Relaxed surfaces of LaTaO4 (P21)

Miller indices refer to the conventional cell with roughly a = 7.8 Å, b = 5.6 Å, c = 7.8 Å, beta = 104.5°. A slab's termination, or an adsorbate's site, needn't be the most stable one. Unless it was free, the lattice is the bulk crystal's, which may come from another functional.

A (100) slab (8 La, 32 O and 8 Ta atoms), relaxed in r2SCAN:
48
Lattice="5.5936 0 0 0 7.8362 0 0 0 29.0517" pbc="T T F"
O 4.067 2.839 7.973
O 4.064 6.975 7.958
O 1.321 6.744 8.328
O 1.308 3.069 8.364
La 2.648 0.999 8.685
La 2.758 4.892 8.668
Ta 5.339 2.936 9.409
O 4.971 4.908 9.438
Ta 5.349 6.875 9.357
O 0.043 0.985 9.539
O 3.466 2.637 10.413
O 3.514 7.19 10.437
O 0.711 6.511 11.104
O 0.669 3.282 11.161
O 2.841 4.898 11.909
Ta 2.443 6.849 12.025
O 2.05 0.979 12.086
Ta 2.466 2.92 12.08
La 5.297 4.866 13.127
O 4.011 2.802 13.174
O 3.923 6.965 13.321
La 5.537 0.989 13.516
O 1.275 6.712 13.633
O 1.335 3.077 13.73
O 4.131 4.76 15.322
O 4.072 1.124 15.419
La 2.74 6.848 15.536
O 1.126 0.871 15.731
La 2.5 2.97 15.925
O 1.214 5.034 15.878
Ta 5.24 0.987 17.027
Ta 5.262 4.916 16.972
O 4.846 6.857 16.965
O 0.044 2.938 17.142
O 3.508 1.325 17.948
O 3.466 4.555 17.89
O 0.717 0.646 18.614
O 0.669 5.2 18.639
O 2.84 6.851 19.513
O 2.174 2.928 19.613
Ta 2.542 4.9 19.643
Ta 2.552 0.962 19.695
La 5.555 2.945 20.384
La 5.445 6.837 20.367
O 4.118 1.093 20.724
O 4.105 4.767 20.687
O 1.267 0.861 21.093
O 1.271 4.997 21.079
